Relaxed surfaces of TbIrNiAs2 (P4/nmm)

Miller indices refer to the conventional cell with roughly a = 4.2 Å, c = 9.7 Å. A slab's termination, or an adsorbate's site, needn't be the most stable one. Unless it was free, the lattice is the bulk crystal's, which may come from another functional.

A (112) slab (20 As, 10 Ir, 10 Ni and 10 Tb atoms), relaxed in r2SCAN:
50
Lattice="5.8482 0 0 0 11.3142 0 0 0 26.7219" pbc="T T F"
As 0 10.325 7.797
As 1.607 2.843 7.882
As 4.241 2.843 7.882
Ni 0 4.462 8.018
Tb 2.924 5.642 8.526
Tb 2.924 11.313 8.46
Ir 1.402 8.528 8.633
Ir 4.446 8.528 8.633
Ni 0 1.2 8.78
As 0 6.507 8.909
Ni 2.924 2.945 9.95
As 2.924 8.818 10.442
As 1.449 1.255 10.669
As 4.399 1.255 10.669
Tb 0 3.958 10.759
Tb 0 9.767 10.949
Ir 1.456 6.831 10.982
Ir 4.392 6.831 10.982
As 2.924 4.815 11.342
Ni 2.924 10.856 11.486
Ni 0 1.325 12.544
As 0 7.276 12.961
Tb 2.924 2.359 13.254
Ir 1.473 5.269 13.361
Ir 4.376 5.269 13.361
As 1.47 10.926 13.361
As 4.379 10.926 13.361
Tb 2.924 8.178 13.468
As 0 3.261 13.761
Ni 0 9.212 14.178
Ni 2.924 10.996 15.236
As 2.924 5.722 15.379
Ir 1.456 3.706 15.74
Ir 4.392 3.706 15.74
Tb 0 0.77 15.773
Tb 0 6.579 15.963
As 1.449 9.282 16.053
As 4.399 9.282 16.053
As 2.924 1.719 16.28
Ni 2.924 7.592 16.772
As 0 4.03 17.813
Ni 0 9.337 17.942
Ir 1.402 2.009 18.088
Ir 4.446 2.009 18.088
Tb 2.924 4.895 18.196
Tb 2.924 10.538 18.262
Ni 0 6.075 18.704
As 1.607 7.694 18.84
As 4.241 7.694 18.84
As 0 0.212 18.925

A (101) slab (12 As, 6 Ir, 6 Ni and 6 Tb atoms), relaxed in r2SCAN:
30
Lattice="4.1353 0 0 0 10.5314 0 0 0 26.7569" pbc="T T F"
Tb 1.034 2.255 7.972
As 3.101 4.385 8.229
As 3.101 0.388 8.65
Ni 1.034 5.205 8.999
Ir 1.034 9.743 9.156
As 1.034 7.368 9.867
Ni 3.101 2.535 9.977
As 1.034 3.487 10.542
Ir 3.101 8.475 10.59
Tb 3.101 5.513 11.339
Tb 1.034 0.411 11.525
As 3.101 2.463 12.359
Ir 1.034 7.66 12.424
Ni 1.034 3.484 12.911
As 3.101 8.967 12.98
Ni 3.101 0.553 13.846
As 1.034 5.6 13.776
Ir 3.101 6.908 14.333
As 1.034 1.573 14.398
Tb 3.101 3.625 15.232
Tb 1.034 9.055 15.418
As 3.101 0.549 16.214
Ir 1.034 6.093 16.167
Ni 1.034 1.502 16.78
As 3.101 7.2 16.89
Ir 3.101 4.824 17.601
Ni 3.101 9.363 17.758
As 1.034 3.648 18.107
As 1.034 10.183 18.528
Tb 3.101 1.782 18.785

A (100) slab (12 As, 6 Ir, 6 Ni and 6 Tb atoms), relaxed in r2SCAN:
30
Lattice="4.1353 0 0 0 9.6856 0 0 0 25.7182" pbc="T T F"
As 3.101 4.938 7.31
As 1.034 1.283 7.496
Ni 1.034 3.777 7.656
Tb 1.034 7.246 7.838
Ir 3.101 0.125 7.959
Tb 3.101 2.526 9.639
Ni 3.101 5.946 9.593
As 1.034 4.835 9.66
As 3.101 8.257 9.818
Ir 1.034 9.642 9.845
As 3.101 4.875 11.749
As 1.034 1.445 11.798
Ni 1.034 3.737 11.819
Tb 1.034 7.182 11.865
Ir 3.101 9.656 11.87
Ir 1.034 0.03 13.848
Tb 3.101 2.503 13.853
Ni 3.101 5.948 13.899
As 3.101 8.241 13.921
As 1.034 4.811 13.969
Ir 3.101 0.044 15.873
As 1.034 1.429 15.9
Ni 1.034 3.74 16.126
As 3.101 4.851 16.058
Tb 1.034 7.16 16.08
Ir 1.034 9.561 17.76
Tb 3.101 2.44 17.88
Ni 3.101 5.909 18.062
As 3.101 8.403 18.223
As 1.034 4.747 18.408

A (103) slab (20 As, 10 Ir, 10 Ni and 10 Tb atoms), relaxed in r2SCAN:
50
Lattice="4.1353 0 0 0 15.739 0 0 0 26.8316" pbc="T T F"
As 3.101 2.669 7.481
Ni 3.101 0.348 7.948
As 1.034 7.588 8.015
Ir 1.034 10.02 8.342
As 3.101 11.299 8.384
Tb 1.034 13.275 8.52
Ni 1.034 3.099 8.584
Tb 3.101 5.391 8.594
As 1.034 0.794 8.669
Ir 3.101 8.293 9.138
As 3.101 14.843 9.953
Ir 1.034 6.775 10.443
As 1.034 4.309 10.476
Ni 3.101 12.469 10.55
Tb 3.101 2.097 10.738
Ni 1.034 15.503 10.867
Tb 1.034 9.98 11.03
As 1.034 13.171 11.446
As 3.101 7.664 11.498
Ir 3.101 5.165 11.701
As 3.101 11.407 12.666
As 1.034 1.045 12.77
Ir 1.034 3.54 12.866
Tb 3.101 14.504 13.215
Ni 3.101 9.072 13.283
Ni 1.034 12.069 13.549
Tb 1.034 6.637 13.616
Ir 3.101 1.862 13.965
As 3.101 4.356 14.062
As 1.034 9.734 14.166
Ir 1.034 0.237 15.13
As 1.034 13.477 15.334
As 3.101 7.97 15.386
Tb 3.101 11.161 15.802
Ni 3.101 5.638 15.964
Tb 1.034 3.305 16.094
Ni 1.034 8.671 16.282
As 3.101 1.093 16.355
Ir 3.101 14.366 16.388
As 1.034 6.298 16.878
Ir 1.034 12.848 17.694
Tb 1.034 0.011 18.238
Ni 3.101 2.302 18.248
As 3.101 4.608 18.163
Tb 3.101 7.866 18.312
As 1.034 9.842 18.447
Ir 3.101 11.121 18.489
As 3.101 13.553 18.817
Ni 1.034 5.054 18.884
As 1.034 2.733 19.351
